Relaxed surfaces of Sr2Si (Pnma)

Miller indices refer to the conventional cell with roughly a = 8.1 Å, b = 5.2 Å, c = 9.5 Å. A slab's termination, or an adsorbate's site, needn't be the most stable one. Unless it was free, the lattice is the bulk crystal's, which may come from another functional.

A (001) slab (4 Si and 8 Sr atoms), relaxed in r2SCAN+rVV10:
12
Lattice="5.125 0 0 0 8.0716 0 0 0 23.5163" pbc="T T F"
Sr 1.281 3.697 7.812
Sr 3.844 7.077 8.429
Si 3.844 2.101 8.679
Si 1.281 6.042 10.119
Sr 1.281 1.178 10.269
Sr 3.844 4.12 10.988
Sr 3.844 0.084 12.528
Sr 1.281 5.214 13.247
Si 1.281 2.006 13.398
Si 3.844 6.136 14.837
Sr 3.844 3.041 15.088
Sr 1.281 7.733 15.704

A (001) slab with C added as an adsorbate (1 C, 4 Si and 8 Sr atoms, net moment 1.7 μB), relaxed in r2SCAN+rVV10 with the first 6 atoms held:
13
Lattice="5.125 0 0 0 8.0716 0 0 0 23.5163" pbc="T T F"
Sr 1.281 3.697 6.562
Sr 3.844 7.077 7.179
Si 3.844 2.101 7.429
Si 1.281 6.042 8.869
Sr 1.281 1.178 9.019
Sr 3.844 4.12 9.738
Sr 3.844 0.212 11.369
Si 1.282 2.222 12.034
Sr 1.281 5.323 12.028
Sr 3.845 2.865 13.848
Si 3.842 6.297 13.883
C 3.846 0.011 14.045
Sr 1.283 0.113 14.564
